Relaxed point defects in Mg7TeBr12 (R-3)

Each is one defect in a periodic cell, named by the atoms that it adds and removes. Nearby atoms may have rearranged, and its site needn't be the most stable one. Unless it was free, the lattice is the bulk crystal's, which may come from another functional.

Br in place of one Mg atom (Br37Mg20Te3, charge -2, atomic moments summing to 0.6 μB), loosely relaxed in r2SCAN+rVV10:
60
Lattice="0 0 -9.5032 6.996 -12.1174 0 -6.996 -12.1174 0" pbc="T T T"
Mg -1.741 -17.75 -9.481
Mg 2.199 -16.831 -9.477
Mg -0.591 -14.011 -9.471
Mg 0.535 -10.38 -9.397
Mg -2.306 -7.525 -9.383
Mg 1.653 -6.562 -9.339
Br 5.015 -11.4 -8.367
Br -5.068 -11.055 -8.313
Br 0.296 -2.293 -8.173
Br -1.271 -19.808 -8.058
Br 2.651 -18.985 -7.956
Br -3.815 -17.087 -7.981
Br 0.929 -12.485 -7.924
Br -1.587 -9.616 -7.873
Br 2.069 -8.802 -7.885
Br -0.511 -6.054 -7.885
Br 3.646 -15.266 -7.758
Te 0.03 -16.261 -7.682
Br -2.604 -13.571 -7.746
Mg 5.151 -13.391 -6.906
Mg -4.967 -13.041 -6.758
Mg 0.033 -8.16 -6.329
Mg 0.245 -18.922 -6.246
Mg -2.176 -15.57 -6.075
Mg 1.577 -14.447 -6.108
Br 0.234 -21.748 -5.789
Br 3.232 -12.748 -5.113
Br -4.394 -14.95 -4.959
Te -0.104 -0.294 -4.977
Br -1.948 -7.502 -4.771
Br 1.586 -6.664 -4.762
Br -3.449 -11.047 -4.678
Br 0.399 -10.264 -4.724
Br -1.011 -3.789 -4.653
Br -1.568 -17.669 -4.593
Br -0.624 -13.978 -4.585
Br 4.13 -9.314 -4.57
Br 2.242 -16.173 -4.423
Br 1.749 -19.381 -4.254
Mg -5.413 -9.694 -3.628
Mg -1.736 -9.773 -3.252
Mg -0.521 -5.884 -3.298
Mg 4.756 -11.416 -3.219
Mg 2.144 -8.792 -3.206
Mg 0.062 -16.097 -3.074
Mg 0.492 -2.39 -3.049
Br -0.352 -22.137 -1.887
Br 5.32 -13.583 -1.774
Br -4.952 -13.031 -1.75
Br 2.629 -10.872 -1.643
Br -3.675 -9.168 -1.588
Te -0.053 -8.138 -1.562
Br 0.958 -4.509 -1.638
Br -2.081 -15.543 -1.508
Br 3.616 -7.087 -1.486
Br 0.425 -18.161 -1.424
Br 1.551 -14.632 -1.358
Br -1.052 -11.843 -1.42
Br -2.75 -5.418 -1.434
Mg -6.89 -12.156 -0.236

Te in place of one Mg atom (Br36Mg20Te4, charge +4), loosely relaxed in r2SCAN+rVV10:
60
Lattice="0 0 -9.5032 6.996 -12.1174 0 -6.996 -12.1174 0" pbc="T T T"
Mg 0.371 -10.377 -9.295
Mg -2.112 -7.348 -9.243
Mg 1.702 -6.731 -9.233
Br -3.74 -17.031 -8.167
Br -0.776 -18.873 -7.962
Br 2.71 -18.808 -7.965
Te -0.07 -16.329 -7.973
Br 0.808 -12.839 -8.02
Br 4.862 -11.514 -8.029
Br -5.394 -10.573 -7.989
Br -2.711 -13.538 -7.906
Br 0.483 -2.058 -7.943
Br 3.592 -15.198 -7.82
Br -1.687 -9.573 -7.825
Br 2.043 -8.961 -7.811
Br -0.384 -5.987 -7.788
Mg 5.327 -13.954 -6.454
Mg -4.664 -12.793 -6.475
Te -0.583 -22.018 -6.444
Mg -0.023 -8.141 -6.282
Mg -2.308 -15.564 -6.192
Mg 1.789 -14.42 -6.047
Mg 1.003 -18.247 -5.946
Br 3.431 -12.897 -4.9
Te -0.009 -24.11 -4.843
Br 1.119 -20.54 -4.813
Br -1.438 -17.618 -4.759
Br -4.389 -14.809 -4.829
Br -0.484 -14.047 -4.831
Br -2.093 -7.385 -4.756
Br -3.351 -11.162 -4.682
Br 0.393 -10.264 -4.749
Br 1.635 -6.702 -4.734
Br 2.282 -16.589 -4.587
Br 4.416 -9.29 -4.606
Br -0.905 -3.624 -4.625
Mg -1.736 -9.586 -3.3
Mg -0.498 -5.93 -3.269
Mg 0.029 -16.053 -3.214
Mg 1.993 -8.821 -3.237
Mg 4.724 -11.453 -2.922
Mg -5.189 -10.578 -2.898
Mg 0.683 -2.553 -2.853
Br -2.208 -15.387 -1.844
Br 0.387 -18.195 -1.712
Br 5.462 -13.646 -1.666
Br 2.594 -10.906 -1.708
Br -3.753 -8.946 -1.674
Br -0.444 -22.156 -1.559
Br 1.504 -14.651 -1.564
Br -4.921 -12.836 -1.61
Br 1.095 -4.615 -1.605
Br -1.138 -11.689 -1.505
Te -0.054 -8.134 -1.5
Br 3.691 -7.438 -1.405
Br -2.597 -5.326 -1.429
Mg -2.024 -17.584 -0.619
Mg -0.756 -13.857 -0.367
Mg 2.228 -16.874 -0.282
Mg -0.011 -0.092 -0.105

Te in place of one Mg atom (Br36Mg20Te4, charge +2), loosely relaxed in r2SCAN+rVV10:
60
Lattice="0 0 -9.5032 6.996 -12.1174 0 -6.996 -12.1174 0" pbc="T T T"
Mg 0.406 -10.311 -9.29
Mg -2.186 -7.327 -9.272
Mg 1.71 -6.587 -9.284
Br 2.628 -18.857 -8.027
Br -3.702 -17.072 -8.045
Te -0.021 -16.103 -8.01
Br 1.04 -12.465 -8.048
Br 4.872 -11.547 -8.01
Br -5.39 -10.612 -7.968
Br -1.015 -19.68 -7.921
Br 3.674 -15.187 -7.876
Br 0.491 -2.086 -7.918
Br -2.686 -13.405 -7.839
Br -1.672 -9.514 -7.831
Br 2.055 -8.785 -7.839
Br -0.44 -5.946 -7.823
Te -0.54 -22.038 -6.391
Mg 5.308 -13.912 -6.433
Mg -4.683 -12.853 -6.421
Mg 0.545 -18.248 -6.286
Mg 1.656 -14.54 -6.256
Mg -0.015 -8.08 -6.29
Mg -2.19 -15.486 -6.246
Br 3.354 -13.061 -4.874
Br 1.07 -20.488 -4.847
Br -1.586 -17.608 -4.783
Br 2.089 -16.774 -4.777
Br -4.322 -14.846 -4.786
Br -0.468 -14.005 -4.78
Te -6.982 -12.108 -4.765
Br -3.352 -11.146 -4.669
Br 0.468 -10.193 -4.738
Br -2.094 -7.418 -4.743
Br 1.601 -6.621 -4.725
Br 4.353 -9.385 -4.635
Br -0.931 -3.66 -4.631
Mg -1.683 -9.652 -3.274
Mg 0.011 -16.116 -3.228
Mg 2.078 -8.692 -3.193
Mg -0.559 -5.892 -3.249
Mg 4.695 -11.55 -2.998
Mg -5.225 -10.608 -2.909
Mg 0.681 -2.469 -2.926
Br 0.415 -18.256 -1.682
Br -2.076 -15.411 -1.704
Br 1.64 -14.681 -1.681
Br 2.671 -10.789 -1.698
Br -3.727 -9.014 -1.668
Br -0.464 -22.202 -1.58
Br 5.451 -13.672 -1.631
Br -4.9 -12.84 -1.554
Br 1.02 -4.52 -1.584
Br -1.062 -11.73 -1.484
Te -0.059 -8.096 -1.498
Br 3.697 -7.176 -1.468
Br -2.675 -5.354 -1.478
Mg -1.76 -17.579 -0.277
Mg 2.156 -16.85 -0.221
Mg -0.444 -13.884 -0.236
Mg -0.017 -0.109 -0.082

Te in place of one Mg atom (Br36Mg20Te4, charge +3, atomic moments summing to 0.6 μB), loosely relaxed in r2SCAN+rVV10:
60
Lattice="0 0 -9.5032 6.996 -12.1174 0 -6.996 -12.1174 0" pbc="T T T"
Mg 0.356 -10.355 -9.279
Mg -2.139 -7.313 -9.264
Mg 1.721 -6.675 -9.259
Br -3.679 -17.086 -8.081
Br 2.701 -18.795 -7.989
Te -0.028 -16.162 -7.995
Br 0.896 -12.633 -8.036
Br 4.862 -11.511 -8.03
Br -5.389 -10.578 -7.982
Br -0.861 -19.395 -7.924
Br 3.611 -15.154 -7.859
Br -2.707 -13.479 -7.879
Br 0.484 -2.072 -7.942
Br -1.694 -9.524 -7.827
Br 2.039 -8.891 -7.825
Br -0.387 -5.961 -7.811
Te -0.557 -22.012 -6.428
Mg 5.321 -13.919 -6.443
Mg -4.684 -12.814 -6.448
Mg -0.02 -8.108 -6.286
Mg -2.259 -15.532 -6.223
Mg 0.739 -18.261 -6.132
Mg 1.729 -14.464 -6.122
Br 3.392 -12.974 -4.882
Te -0.007 -24.138 -4.821
Br 1.106 -20.517 -4.83
Br -1.518 -17.612 -4.773
Br -4.351 -14.819 -4.809
Br -0.486 -14.03 -4.805
Br 2.17 -16.69 -4.698
Br -3.353 -11.146 -4.684
Br 0.416 -10.228 -4.745
Br -2.085 -7.391 -4.749
Br 1.618 -6.673 -4.728
Br 4.387 -9.322 -4.627
Br -0.915 -3.642 -4.63
Mg -1.718 -9.611 -3.288
Mg -0.514 -5.911 -3.257
Mg 0.01 -16.1 -3.214
Mg 2.031 -8.775 -3.218
Mg 4.719 -11.48 -2.962
Mg -5.215 -10.585 -2.91
Mg 0.68 -2.507 -2.883
Br 0.43 -18.234 -1.677
Br -2.146 -15.467 -1.743
Br 5.458 -13.653 -1.651
Br 2.625 -10.861 -1.715
Br -3.743 -8.972 -1.679
Br -0.456 -22.162 -1.571
Br 1.553 -14.661 -1.62
Br -4.907 -12.833 -1.582
Br 1.077 -4.569 -1.599
Br -1.122 -11.713 -1.5
Te -0.057 -8.122 -1.496
Br -2.62 -5.321 -1.461
Br 3.685 -7.321 -1.448
Mg -1.845 -17.67 -0.408
Mg -0.646 -13.878 -0.313
Mg 2.214 -16.853 -0.246
Mg -0.015 -0.085 -0.095

Mg in place of one Br atom (Br35Mg22Te3, charge +3), relaxed in r2SCAN+rVV10:
60
Lattice="0 0 -9.5032 6.996 -12.1174 0 -6.996 -12.1174 0" pbc="T T T"
Mg 0.551 -10.381 -9.384
Br 2.76 -18.83 -7.989
Br 0.978 -12.499 -7.987
Br 4.933 -11.321 -8.043
Br -5.401 -10.628 -8.01
Te -0.053 -16.193 -7.947
Br -2.786 -13.643 -7.856
Br -1.589 -9.489 -7.944
Br 2.097 -8.681 -7.923
Br -0.17 -5.799 -7.906
Br 0.449 -2.209 -7.87
Br -1.063 -19.762 -7.825
Br 3.74 -15.173 -7.824
Mg 5.153 -13.425 -6.596
Mg -0.507 -21.949 -6.491
Mg -4.734 -12.662 -6.518
Mg 0.017 -8.115 -6.372
Mg 0.576 -18.393 -6.209
Mg 1.717 -14.575 -6.232
Mg 0.83 -4.22 -6.148
Mg -1.932 -15.301 -6.037
Br 1.068 -20.592 -4.917
Br -4.343 -15.017 -4.904
Br 0.526 -10.207 -4.856
Br 2.146 -16.788 -4.788
Br 3.296 -13.021 -4.848
Br -2.022 -7.448 -4.834
Br 1.589 -6.487 -4.835
Te -0.001 -0.085 -4.802
Br -1.534 -17.557 -4.728
Br -3.286 -11.298 -4.708
Br 4.327 -9.333 -4.674
Br -0.331 -13.939 -4.638
Br -1.106 -3.733 -4.58
Mg -1.645 -9.764 -3.418
Mg 2.216 -8.914 -3.296
Mg 0.153 -16.153 -3.171
Mg -5.357 -10.561 -3.163
Mg -0.624 -5.905 -3.177
Mg 4.788 -11.422 -3.093
Mg 0.432 -2.181 -2.845
Br -3.687 -9.111 -1.829
Br -0.465 -22.026 -1.689
Br 0.768 -18.327 -1.727
Te -0.004 -8.159 -1.654
Br 1.075 -4.419 -1.7
Br -1.955 -15.611 -1.613
Br 1.721 -14.694 -1.6
Br -4.943 -12.751 -1.55
Br 2.716 -10.823 -1.64
Br 5.363 -13.527 -1.494
Br -1.02 -11.783 -1.495
Br 3.767 -7.029 -1.416
Br -2.563 -5.386 -1.41
Mg -1.274 -17.916 -0.328
Mg -0.427 -13.943 -0.211
Mg -0.015 -24.035 -0.127
Mg 2.287 -16.774 -0.092
Mg -2.478 -7.66 -0.083
Mg 1.649 -6.674 -0.083

Mg in place of one Br atom (Br35Mg22Te3, charge -1), relaxed in r2SCAN+rVV10:
60
Lattice="0 0 -9.5032 6.996 -12.1174 0 -6.996 -12.1174 0" pbc="T T T"
Mg 6.981 -12.096 -9.489
Mg 0.496 -10.349 -9.401
Mg -2.133 -7.281 -9.349
Br 2.701 -18.885 -7.987
Br 1.039 -12.499 -8.036
Br 4.919 -11.532 -7.96
Te -0.11 -16.197 -7.924
Br -5.443 -10.632 -7.906
Br -1.596 -9.459 -7.929
Br 2.102 -8.893 -7.929
Br -0.345 -5.923 -7.901
Br 0.506 -2.129 -7.912
Br -1.063 -19.868 -7.77
Br 3.674 -15.225 -7.825
Mg -4.101 -16.784 -7.701
Br -2.574 -13.072 -7.745
Mg -0.565 -21.994 -6.44
Mg 5.291 -13.731 -6.436
Mg -4.763 -12.781 -6.433
Mg 0.033 -8.039 -6.403
Mg 0.436 -18.377 -6.164
Mg 1.622 -14.65 -6.233
Mg -2.3 -15.405 -6.11
Br 0.95 -20.534 -4.791
Br 3.278 -13.176 -4.835
Br 0.411 -10.181 -4.826
Br 4.208 -9.589 -4.838
Br -2.03 -7.358 -4.788
Br 1.636 -6.619 -4.843
Br 2.047 -16.831 -4.717
Br -0.451 -14.034 -4.695
Te 6.972 -12.097 -4.748
Br -0.977 -3.662 -4.695
Br -1.559 -17.618 -4.612
Br -3.331 -11.005 -4.645
Br -4.264 -14.521 -4.512
Mg 2.195 -8.81 -3.38
Mg -1.685 -9.576 -3.28
Mg -0.486 -5.798 -3.311
Mg -0.01 -16.161 -3.107
Mg 4.762 -11.483 -3.058
Mg -5.33 -10.481 -3.014
Mg 0.551 -2.196 -3.02
Br 3.93 -7.459 -1.961
Br 2.598 -10.919 -1.77
Br -3.692 -8.968 -1.661
Br 1.02 -4.359 -1.737
Br -0.51 -22.127 -1.564
Br -2.133 -15.439 -1.589
Br 1.557 -14.7 -1.571
Br 5.4 -13.595 -1.552
Te 0.058 -8.041 -1.596
Br 0.399 -18.278 -1.549
Br -4.943 -12.674 -1.476
Br -1.044 -11.746 -1.502
Br -2.7 -5.303 -1.471
Mg -1.968 -17.773 -0.176
Mg 2.118 -16.853 -0.085
Mg -0.613 -13.907 -0.058
Mg 2.196 -6.748 -0.116

Mg in place of one Br atom (Br35Mg22Te3, charge -3), relaxed in r2SCAN+rVV10:
60
Lattice="0 0 -9.5032 6.996 -12.1174 0 -6.996 -12.1174 0" pbc="T T T"
Mg 0.01 -24.2 -9.48
Mg 0.44 -10.324 -9.333
Mg -2.238 -7.373 -9.334
Br 1.072 -12.479 -8.064
Br 2.562 -18.948 -8.033
Br 4.949 -11.536 -7.955
Te 0.088 -16.115 -7.942
Br 3.828 -15.184 -7.874
Br -5.412 -10.632 -7.885
Br -1.68 -9.548 -7.867
Br 0.561 -2.106 -7.934
Br -2.578 -13.113 -7.792
Br 2.021 -8.966 -7.827
Br -1.089 -19.925 -7.728
Br -0.854 -5.982 -7.74
Mg 2.787 -4.86 -7.631
Mg -0.541 -21.975 -6.399
Mg 5.366 -13.736 -6.447
Mg -4.717 -12.797 -6.434
Mg -0.057 -8.027 -6.411
Mg -2.274 -15.516 -6.316
Mg 1.732 -14.646 -6.269
Mg 0.451 -18.369 -6.237
Br 3.328 -13.148 -4.854
Br 1.012 -20.517 -4.761
Br 2.124 -16.832 -4.753
Br -0.414 -14.045 -4.775
Br 0.389 -10.183 -4.798
Br 4.224 -9.582 -4.812
Br 1.532 -6.618 -4.835
Te 0.004 -24.199 -4.742
Br -2.099 -7.397 -4.69
Br -0.992 -3.659 -4.703
Br -1.503 -17.645 -4.642
Br -4.245 -14.541 -4.551
Br -3.309 -11.033 -4.61
Mg 2.15 -8.816 -3.343
Mg -0.509 -5.809 -3.263
Mg 0.041 -16.138 -3.171
Mg -1.677 -9.582 -3.207
Mg 4.761 -11.462 -3.055
Mg 0.596 -2.2 -3.064
Mg -5.344 -10.45 -3.03
Br 3.81 -7.444 -1.992
Br 2.611 -10.95 -1.758
Br -2.028 -15.3 -1.72
Br 0.998 -4.316 -1.748
Br -0.521 -22.108 -1.551
Br 0.496 -18.219 -1.632
Br 1.651 -14.664 -1.646
Br 5.435 -13.569 -1.564
Br -3.749 -8.994 -1.595
Br -4.935 -12.643 -1.491
Br -1.031 -11.737 -1.485
Te 0.016 -8.044 -1.521
Br -2.692 -5.316 -1.487
Mg 2.142 -16.847 -0.159
Mg -0.519 -13.926 -0.119
Mg 2.208 -6.665 -0.072
Mg -2.014 -17.585 -0.004

Mg in place of one Br atom (Br35Mg22Te3, charge +4, atomic moments summing to 0.6 μB), relaxed in r2SCAN+rVV10:
60
Lattice="0 0 -9.5032 6.996 -12.1174 0 -6.996 -12.1174 0" pbc="T T T"
Mg 0.54 -10.294 -9.414
Te -0.138 -16.231 -8.063
Br 2.652 -18.8 -8.03
Br 0.94 -12.441 -7.968
Br 4.927 -11.352 -7.99
Br -5.39 -10.642 -7.972
Br -1.607 -9.45 -7.958
Br 2.101 -8.65 -7.956
Br 3.634 -15.092 -7.861
Br -2.769 -13.65 -7.865
Br -0.185 -5.781 -7.942
Br 0.432 -2.211 -7.855
Br -1.127 -19.823 -7.734
Mg 5.172 -13.466 -6.547
Mg -4.719 -12.67 -6.482
Mg -0.491 -22.054 -6.424
Mg 0.02 -8.071 -6.407
Mg 1.694 -14.352 -6.236
Mg 0.822 -4.236 -6.154
Mg 0.556 -18.558 -6.136
Mg -1.997 -15.299 -6.037
Br 2.035 -16.721 -4.991
Br 1.095 -20.663 -4.878
Br -4.347 -15.011 -4.91
Br 0.506 -10.186 -4.898
Br -2.042 -7.388 -4.882
Br 1.596 -6.473 -4.873
Br 3.314 -13.014 -4.798
Br -1.538 -17.541 -4.73
Br -3.267 -11.333 -4.669
Te 0.01 -0.113 -4.741
Br -0.394 -13.936 -4.636
Br 4.346 -9.341 -4.635
Br -1.127 -3.722 -4.591
Mg -1.672 -9.664 -3.496
Mg 2.197 -8.969 -3.308
Mg 0.156 -16.144 -3.192
Mg -0.591 -5.892 -3.22
Mg -5.312 -10.648 -3.076
Mg 4.818 -11.393 -3.029
Mg 0.404 -2.188 -2.795
Br -3.684 -9.067 -1.853
Br 0.874 -18.32 -1.827
Te -0.004 -8.13 -1.691
Br 1.124 -4.421 -1.728
Br -0.428 -22.039 -1.622
Br 1.724 -14.665 -1.649
Br 2.696 -10.849 -1.624
Br 5.354 -13.522 -1.457
Br -4.936 -12.788 -1.493
Br -1.05 -11.722 -1.51
Br 3.769 -7.052 -1.494
Br -2.509 -5.351 -1.395
Br -1.834 -15.718 -1.346
Mg -1.141 -18.35 -0.36
Mg -0.352 -13.773 -0.273
Mg 2.355 -16.728 -0.155
Mg -0.013 -24.071 -0.06
Mg -2.484 -7.636 -0.087
Mg 1.655 -6.641 -0.122

Mg in place of one Br atom (Br35Mg22Te3, charge -2, atomic moments summing to 0.3 μB), relaxed in r2SCAN+rVV10:
60
Lattice="0 0 -9.5032 6.996 -12.1174 0 -6.996 -12.1174 0" pbc="T T T"
Mg 0.008 -24.206 -9.487
Mg 0.461 -10.329 -9.354
Mg -2.216 -7.352 -9.334
Br 1.064 -12.49 -8.063
Br 2.596 -18.926 -8.015
Br 4.942 -11.527 -7.962
Te 0.041 -16.132 -7.938
Br 3.765 -15.2 -7.852
Br -5.42 -10.628 -7.896
Br -1.652 -9.528 -7.895
Br 2.037 -8.916 -7.865
Br 0.547 -2.114 -7.922
Br -2.574 -13.111 -7.78
Br -0.734 -5.972 -7.784
Br -1.069 -19.894 -7.733
Mg -4.18 -16.922 -7.656
Mg -0.551 -21.984 -6.419
Mg 5.342 -13.737 -6.45
Mg -4.725 -12.78 -6.428
Mg -0.049 -8.032 -6.397
Mg -2.279 -15.481 -6.26
Mg 0.461 -18.374 -6.213
Mg 1.701 -14.652 -6.247
Br 3.309 -13.16 -4.851
Br 0.982 -20.527 -4.773
Br -0.431 -14.051 -4.757
Br 0.396 -10.177 -4.799
Br 4.214 -9.585 -4.832
Br 1.562 -6.617 -4.835
Te -0.003 -24.207 -4.75
Br 2.097 -16.841 -4.736
Br -2.084 -7.393 -4.706
Br -0.984 -3.659 -4.699
Br -1.516 -17.638 -4.643
Br -3.313 -11.023 -4.62
Br -4.251 -14.542 -4.544
Mg 2.177 -8.805 -3.355
Mg -0.513 -5.8 -3.277
Mg 0.017 -16.153 -3.155
Mg -1.669 -9.585 -3.222
Mg 4.769 -11.465 -3.057
Mg -5.339 -10.467 -3.025
Mg 0.58 -2.2 -3.049
Br 3.871 -7.441 -2.004
Br 2.612 -10.92 -1.763
Br -2.062 -15.351 -1.659
Br 0.994 -4.334 -1.742
Br -0.508 -22.105 -1.557
Br 0.42 -18.231 -1.581
Br 1.61 -14.681 -1.622
Br 5.421 -13.579 -1.56
Br -3.712 -8.994 -1.617
Br -4.929 -12.661 -1.49
Br -1.028 -11.734 -1.501
Te 0.044 -8.031 -1.537
Br -2.705 -5.327 -1.484
Mg 2.133 -16.857 -0.141
Mg -0.538 -13.915 -0.103
Mg 2.243 -6.708 -0.094
Mg -2.006 -17.606 -0.047

Mg in place of one Te atom (Br36Mg22Te2, charge +2), relaxed in r2SCAN+rVV10:
60
Lattice="0 0 -9.5032 6.996 -12.1174 0 -6.996 -12.1174 0" pbc="T T T"
Mg -2.239 -7.336 -9.454
Mg 0.049 -24.122 -9.399
Mg -1.576 -18.131 -9.448
Mg 0.352 -10.295 -9.393
Mg 1.653 -6.615 -9.357
Br 2.586 -18.908 -8.162
Br -3.669 -17.237 -8.116
Br 3.616 -15.242 -8.084
Te -0.032 -16.189 -8.036
Br 0.964 -12.461 -8.03
Br -1.725 -9.486 -7.963
Br -2.785 -13.491 -7.88
Br 1.98 -8.794 -7.89
Br -0.507 -5.92 -7.947
Br 0.458 -2.054 -7.943
Br 4.971 -11.435 -7.848
Br -5.391 -10.654 -7.751
Br -1.036 -19.986 -7.667
Mg 5.176 -13.874 -6.725
Mg -4.808 -12.737 -6.398
Mg -0.119 -8.04 -6.418
Mg 0.552 -18.428 -6.293
Mg -2.135 -15.5 -6.317
Mg 1.702 -14.588 -6.319
Mg -0.461 -22.334 -6.082
Br -4.373 -14.973 -4.983
Br 3.392 -13.1 -5.025
Br 2.099 -16.841 -4.858
Br 0.306 -10.24 -4.912
Br 0.99 -20.594 -4.768
Br -1.605 -17.623 -4.804
Br -0.464 -14.05 -4.815
Br -2.126 -7.35 -4.847
Br 1.541 -6.604 -4.832
Br -3.341 -11.286 -4.692
Br -0.951 -3.346 -4.648
Br 4.346 -9.514 -4.421
Mg 6.368 -12.863 -3.967
Mg 1.953 -8.838 -3.492
Mg -1.713 -9.608 -3.359
Mg -0.609 -5.733 -3.391
Mg 0.057 -16.182 -3.334
Mg -5.3 -10.447 -3.213
Mg -4.341 -14.942 -2.471
Mg 4.609 -10.226 -1.956
Br 2.245 -10.915 -1.755
Br -3.667 -9.005 -1.787
Br 0.414 -18.272 -1.718
Br -2.078 -15.558 -1.663
Br 1.523 -14.685 -1.729
Br 5.247 -12.888 -1.658
Te -0.044 -8.007 -1.662
Br -4.982 -12.658 -1.63
Br -2.69 -5.283 -1.609
Br 0.987 -4.424 -1.588
Br -1.206 -11.773 -1.483
Br 3.803 -7.462 -1.439
Br -0.053 -21.828 -1.296
Mg 2.145 -16.844 -0.29
Mg -0.491 -13.855 -0.146

Mg in place of one Te atom (Br36Mg22Te2, charge +4), loosely relaxed in r2SCAN+rVV10:
60
Lattice="0 0 -9.5032 6.996 -12.1174 0 -6.996 -12.1174 0" pbc="T T T"
Mg 0.44 -10.255 -9.411
Mg 1.711 -6.57 -9.402
Mg -6.948 -12.089 -9.318
Mg -2.119 -7.483 -9.277
Br 2.669 -18.903 -8.171
Br -3.642 -17.137 -8.186
Te 0.013 -16.151 -8.119
Br 3.655 -15.184 -8.099
Br 1.077 -12.43 -8.07
Br -2.665 -13.488 -7.96
Br -0.47 -5.917 -7.953
Br -1.638 -9.591 -7.897
Br 2.065 -8.754 -7.939
Br -1.022 -19.807 -7.833
Br 0.521 -2.054 -7.794
Br 4.964 -11.531 -7.726
Br -5.488 -10.65 -7.596
Mg 5.221 -13.974 -6.596
Mg -4.535 -12.734 -6.494
Mg -0.723 -21.845 -6.407
Mg -2.138 -15.574 -6.365
Mg 1.645 -14.547 -6.435
Mg -0.013 -8.057 -6.427
Mg 0.607 -18.404 -6.333
Br -4.343 -14.906 -4.991
Br -1.542 -17.654 -4.865
Br 2.15 -16.808 -4.914
Br -0.476 -14.066 -4.885
Br 3.315 -13.191 -4.921
Br 0.364 -10.228 -4.891
Br -2.051 -7.342 -4.885
Br 1.663 -6.61 -4.879
Br 0.85 -20.68 -4.717
Br -3.475 -11.241 -4.564
Br -1.016 -3.44 -4.623
Br 4.34 -9.627 -4.54
Mg 2.004 -8.792 -3.471
Mg -0.425 -5.795 -3.47
Mg 0.066 -16.177 -3.42
Mg -1.66 -9.551 -3.393
Mg 4.053 -14.818 -3
Mg -5.189 -10.247 -2.888
Mg -4.343 -14.779 -2.466
Mg 4.691 -10.32 -2.101
Br 0.486 -18.222 -1.794
Br 1.643 -14.652 -1.806
Br 5.391 -12.926 -1.777
Br 2.312 -10.872 -1.778
Br -3.581 -8.722 -1.774
Br -2.011 -15.47 -1.737
Te -0.03 -7.952 -1.65
Br -2.622 -4.962 -1.714
Br 3.826 -7.413 -1.559
Br 1.071 -4.384 -1.645
Br -4.896 -12.527 -1.47
Br -1.137 -11.705 -1.52
Br -0.087 -21.832 -1.176
Mg 2.19 -16.881 -0.264
Mg -1.629 -17.892 -0.206
Mg -0.518 -13.741 -0.097

Mg in place of one Te atom (Br36Mg22Te2, charge -2), relaxed in r2SCAN+rVV10:
60
Lattice="0 0 -9.5032 6.996 -12.1174 0 -6.996 -12.1174 0" pbc="T T T"
Mg 0.61 -10.314 -9.456
Mg -2.246 -7.507 -9.484
Mg 1.724 -6.463 -9.456
Mg -6.885 -12.132 -9.411
Br 4.82 -11.345 -8.227
Br -3.675 -17.132 -8.052
Br 1.148 -12.451 -8.119
Br 0.38 -2.305 -8.1
Br 2.713 -18.916 -8.022
Br -1.565 -9.596 -7.967
Br 2.06 -8.691 -7.967
Br -0.497 -5.998 -7.989
Br -0.989 -19.815 -7.908
Te 0.08 -16.184 -7.914
Br 3.719 -15.275 -7.855
Br -2.517 -13.406 -7.887
Br -5.548 -10.979 -7.415
Mg 5.202 -13.461 -6.763
Mg -0.081 -8.062 -6.409
Mg -2.113 -15.365 -6.293
Mg 0.485 -18.526 -6.222
Mg 1.747 -14.692 -6.184
Mg -0.794 -22.64 -5.965
Mg -5.921 -13.154 -5.858
Br -4.267 -15.041 -4.958
Br 4.131 -8.79 -4.953
Br 3.156 -13.057 -4.903
Br 0.396 -10.193 -4.88
Br 1.442 -6.534 -4.864
Br 0.842 -20.636 -4.785
Br -1.559 -17.538 -4.761
Br -2.136 -7.444 -4.814
Br 2.084 -16.905 -4.727
Br -0.414 -14.034 -4.739
Br -1.04 -3.667 -4.586
Br -3.305 -11.224 -4.523
Mg 5.907 -12.676 -4.12
Mg 2.069 -8.74 -3.477
Mg -5.621 -11.161 -3.254
Mg -1.768 -9.651 -3.293
Mg -0.602 -5.785 -3.316
Mg 0.038 -16.148 -3.169
Mg 5.286 -10.108 -3.03
Mg 1.037 -2.134 -2.933
Br 2.919 -10.645 -1.913
Te 0.06 -8.059 -1.653
Br 1.104 -4.429 -1.697
Br 0.529 -18.265 -1.631
Br -2.005 -15.537 -1.598
Br 1.645 -14.71 -1.615
Br 5.623 -13.549 -1.633
Br -0.804 -11.769 -1.603
Br -3.594 -9.003 -1.608
Br 3.779 -7.075 -1.561
Br -2.647 -5.333 -1.504
Br 0.017 -21.915 -1.175
Br -4.659 -12.708 -1.229
Mg 2.238 -16.835 -0.139
Mg -0.574 -13.885 -0.05
Mg -1.602 -17.846 -0.045
